Relaxed surfaces of NiAl (Pm-3m)

Miller indices refer to the conventional cell with roughly a = 2.9 Å. A slab's termination, or an adsorbate's site, needn't be the most stable one. Unless it was free, the lattice is the bulk crystal's, which may come from another functional.

A (110) slab with Cl added as an adsorbate (Al20ClNi20), relaxed in RPBE with the first 24 atoms held:
41
Lattice="5.8322 4.124 0 -5.8322 4.124 0 0 0 22.228" pbc="T T F"
Al -1.458 2.062 5.669
Al 1.458 2.062 5.669
Al -1.458 6.186 5.669
Al 1.458 6.186 5.669
Ni 0 0 5.828
Ni -2.916 4.124 5.828
Ni 0 4.124 5.828
Ni 2.916 4.124 5.828
Ni -2.916 2.062 7.829
Ni 0 2.062 7.829
Ni 2.916 2.062 7.829
Al -4.374 4.124 7.788
Al -1.458 4.124 7.788
Al 1.458 4.124 7.788
Al 4.374 4.124 7.788
Ni 0 6.186 7.829
Ni 0 0 9.864
Al -1.458 2.062 9.864
Al 1.458 2.062 9.864
Ni -2.916 4.124 9.864
Ni 0 4.124 9.864
Ni 2.916 4.124 9.864
Al -1.458 6.186 9.864
Al 1.458 6.186 9.864
Ni 0.002 2.029 11.905
Al -4.374 4.092 11.934
Al -1.473 4.094 11.935
Al 1.458 4.088 11.918
Al 4.389 4.094 11.935
Ni -2.919 6.153 11.905
Ni 0.018 6.158 11.95
Ni 2.898 6.158 11.95
Ni -2.924 4.11 13.922
Ni -0.025 4.083 13.881
Ni 2.941 4.083 13.881
Ni 0.007 8.234 13.922
Al -1.434 2.016 14.027
Al 1.458 2.108 14.003
Al -1.482 6.14 14.027
Al 1.458 6.025 14.093
Cl -4.374 3.34 15.922

A (110) slab with Cl added as an adsorbate (Al20ClNi20), relaxed in RPBE with the first 24 atoms held:
41
Lattice="5.8322 4.124 0 -5.8322 4.124 0 0 0 22.228" pbc="T T F"
Al -1.458 2.062 5.669
Al 1.458 2.062 5.669
Al -1.458 6.186 5.669
Al 1.458 6.186 5.669
Ni 0 0 5.828
Ni -2.916 4.124 5.828
Ni 0 4.124 5.828
Ni 2.916 4.124 5.828
Ni -2.916 2.062 7.829
Ni 0 2.062 7.829
Ni 2.916 2.062 7.829
Al -4.374 4.124 7.788
Al -1.458 4.124 7.788
Al 1.458 4.124 7.788
Al 4.374 4.124 7.788
Ni 0 6.186 7.829
Ni 0 0 9.864
Al -1.458 2.062 9.864
Al 1.458 2.062 9.864
Ni -2.916 4.124 9.864
Ni 0 4.124 9.864
Ni 2.916 4.124 9.864
Al -1.458 6.186 9.864
Al 1.458 6.186 9.864
Ni -2.91 2.062 11.864
Al -4.374 4.117 11.941
Al -1.458 4.124 11.908
Al 1.458 4.131 11.941
Al 4.374 4.124 11.908
Ni -0.007 6.186 11.864
Ni 0.03 2.062 11.976
Ni 2.886 2.062 11.976
Ni -2.883 4.118 13.861
Ni -0.033 4.13 13.861
Ni 2.949 4.13 13.861
Ni 5.799 4.118 13.861
Al 1.458 6.186 14.024
Al -1.49 2.062 14.052
Al -1.426 6.186 14.052
Al 1.458 2.062 14.296
Cl 1.458 2.062 16.493

A (110) slab with Cl added as an adsorbate (Al20ClNi20), relaxed in RPBE with the first 24 atoms held:
41
Lattice="5.8322 4.124 0 -5.8322 4.124 0 0 0 22.228" pbc="T T F"
Al -1.458 2.062 5.669
Al 1.458 2.062 5.669
Al -1.458 6.186 5.669
Al 1.458 6.186 5.669
Ni 0 0 5.828
Ni -2.916 4.124 5.828
Ni 0 4.124 5.828
Ni 2.916 4.124 5.828
Ni -2.916 2.062 7.829
Ni 0 2.062 7.829
Ni 2.916 2.062 7.829
Al -4.374 4.124 7.788
Al -1.458 4.124 7.788
Al 1.458 4.124 7.788
Al 4.374 4.124 7.788
Ni 0 6.186 7.829
Ni 0 0 9.864
Al -1.458 2.062 9.864
Al 1.458 2.062 9.864
Ni -2.916 4.124 9.864
Ni 0 4.124 9.864
Ni 2.916 4.124 9.864
Al -1.458 6.186 9.864
Al 1.458 6.186 9.864
Ni 0.001 2.049 11.887
Al -4.368 4.103 11.949
Al -1.464 4.103 11.949
Al 1.464 4.102 11.906
Al 4.369 4.102 11.906
Ni -2.916 6.143 11.926
Ni -0.001 6.173 11.887
Ni 2.916 6.166 11.994
Ni 2.916 4.088 13.847
Ni 0.042 4.111 13.864
Ni 5.791 4.111 13.864
Ni -2.916 4.155 13.945
Al -1.426 2.027 14.089
Al 1.434 2.063 14.058
Al -1.434 6.187 14.058
Al 1.426 6.151 14.089
Cl -2.916 2.8 16

A (110) slab with OH added as an adsorbate (Al20HNi20O), relaxed in RPBE with the first 24 atoms held:
42
Lattice="5.8322 4.124 0 -5.8322 4.124 0 0 0 22.228" pbc="T T F"
Al -1.458 2.062 5.669
Al 1.458 2.062 5.669
Al -1.458 6.186 5.669
Al 1.458 6.186 5.669
Ni 0 0 5.828
Ni -2.916 4.124 5.828
Ni 0 4.124 5.828
Ni 2.916 4.124 5.828
Ni -2.916 2.062 7.829
Ni 0 2.062 7.829
Ni 2.916 2.062 7.829
Al -4.374 4.124 7.788
Al -1.458 4.124 7.788
Al 1.458 4.124 7.788
Al 4.374 4.124 7.788
Ni 0 6.186 7.829
Ni 0 0 9.864
Al -1.458 2.062 9.864
Al 1.458 2.062 9.864
Ni -2.916 4.124 9.864
Ni 0 4.124 9.864
Ni 2.916 4.124 9.864
Al -1.458 6.186 9.864
Al 1.458 6.186 9.864
Ni -2.916 2.062 11.885
Ni 0.004 2.062 11.889
Al -4.377 4.126 11.922
Al -1.455 4.126 11.922
Al 1.455 4.122 11.922
Al 4.378 4.122 11.922
Ni -0.003 6.186 11.889
Ni 2.917 2.062 12.025
Ni -2.916 4.025 13.837
Ni 2.917 4.223 13.837
Ni 0 0 13.88
Ni 0 4.124 13.88
Al -1.414 2.062 14.075
Al 1.445 2.062 14.149
Al -1.444 6.186 14.15
Al 1.415 6.186 14.074
O 2.916 2.062 15.453
H 2.915 2.062 16.426

A (110) slab with OH added as an adsorbate (Al20HNi20O), relaxed in RPBE with the first 24 atoms held:
42
Lattice="5.8322 4.124 0 -5.8322 4.124 0 0 0 22.228" pbc="T T F"
Al -1.458 2.062 5.669
Al 1.458 2.062 5.669
Al -1.458 6.186 5.669
Al 1.458 6.186 5.669
Ni 0 0 5.828
Ni -2.916 4.124 5.828
Ni 0 4.124 5.828
Ni 2.916 4.124 5.828
Ni -2.916 2.062 7.829
Ni 0 2.062 7.829
Ni 2.916 2.062 7.829
Al -4.374 4.124 7.788
Al -1.458 4.124 7.788
Al 1.458 4.124 7.788
Al 4.374 4.124 7.788
Ni 0 6.186 7.829
Ni 0 0 9.864
Al -1.458 2.062 9.864
Al 1.458 2.062 9.864
Ni -2.916 4.124 9.864
Ni 0 4.124 9.864
Ni 2.916 4.124 9.864
Al -1.458 6.186 9.864
Al 1.458 6.186 9.864
Ni 0.008 2.058 11.895
Al -4.381 4.12 11.918
Al -1.452 4.12 11.918
Al 1.454 4.117 11.923
Al 4.378 4.117 11.923
Ni -0.008 6.182 11.895
Ni 2.916 6.179 11.879
Ni -2.916 6.178 12.024
Ni -2.916 4.024 13.816
Ni 2.916 4.236 13.832
Ni 0.001 4.12 13.883
Ni -0.001 8.244 13.883
Al -1.412 2.064 14.076
Al 1.412 6.188 14.076
Al 1.467 2.056 14.176
Al -1.467 6.18 14.176
O 2.916 2.147 15.514
H 2.916 2.729 16.296

A (110) slab with OH added as an adsorbate (Al20HNi20O), relaxed in RPBE with the first 24 atoms held:
42
Lattice="5.8322 4.124 0 -5.8322 4.124 0 0 0 22.228" pbc="T T F"
Al -1.458 2.062 5.669
Al 1.458 2.062 5.669
Al -1.458 6.186 5.669
Al 1.458 6.186 5.669
Ni 0 0 5.828
Ni -2.916 4.124 5.828
Ni 0 4.124 5.828
Ni 2.916 4.124 5.828
Ni -2.916 2.062 7.829
Ni 0 2.062 7.829
Ni 2.916 2.062 7.829
Al -4.374 4.124 7.788
Al -1.458 4.124 7.788
Al 1.458 4.124 7.788
Al 4.374 4.124 7.788
Ni 0 6.186 7.829
Ni 0 0 9.864
Al -1.458 2.062 9.864
Al 1.458 2.062 9.864
Ni -2.916 4.124 9.864
Ni 0 4.124 9.864
Ni 2.916 4.124 9.864
Al -1.458 6.186 9.864
Al 1.458 6.186 9.864
Ni -0.009 2.024 11.923
Al -1.443 4.105 11.882
Al 1.459 4.098 11.922
Al 4.381 4.108 11.948
Ni -2.922 6.17 11.862
Ni 2.893 6.179 11.938
Al -4.385 4.107 11.952
Ni 0.029 6.17 11.988
Ni -2.827 4.116 13.82
Ni -0.022 4.097 13.856
Ni 2.905 4.096 13.886
Ni -0.014 0.02 13.961
Al 1.473 2.073 14.028
Al -1.521 6.154 14.009
Al -1.459 2.039 14.064
Al 1.485 6.093 14.183
O 0.756 7.001 15.6
H -4.488 3.399 16.173

A (110) slab with OH added as an adsorbate (Al20HNi20O), relaxed in RPBE with the first 24 atoms held:
42
Lattice="5.8322 4.124 0 -5.8322 4.124 0 0 0 22.228" pbc="T T F"
Al -1.458 2.062 5.669
Al 1.458 2.062 5.669
Al -1.458 6.186 5.669
Al 1.458 6.186 5.669
Ni 0 0 5.828
Ni -2.916 4.124 5.828
Ni 0 4.124 5.828
Ni 2.916 4.124 5.828
Ni -2.916 2.062 7.829
Ni 0 2.062 7.829
Ni 2.916 2.062 7.829
Al -4.374 4.124 7.788
Al -1.458 4.124 7.788
Al 1.458 4.124 7.788
Al 4.374 4.124 7.788
Ni 0 6.186 7.829
Ni 0 0 9.864
Al -1.458 2.062 9.864
Al 1.458 2.062 9.864
Ni -2.916 4.124 9.864
Ni 0 4.124 9.864
Ni 2.916 4.124 9.864
Al -1.458 6.186 9.864
Al 1.458 6.186 9.864
Ni -2.907 2.062 11.864
Al -4.372 4.118 11.941
Al -1.454 4.123 11.906
Al 1.46 4.13 11.941
Al 4.378 4.125 11.906
Ni -0.007 6.186 11.869
Ni 0.038 2.062 11.996
Ni 2.889 2.062 11.962
Ni -2.876 4.119 13.858
Ni -0.034 4.133 13.862
Ni 2.956 4.129 13.858
Ni 5.798 4.115 13.862
Al -1.426 6.186 14.046
Al 1.465 6.186 14.021
Al -1.495 2.062 14.056
Al 1.48 2.062 14.343
O 1.222 2.062 16.088
H 1.966 2.062 16.709
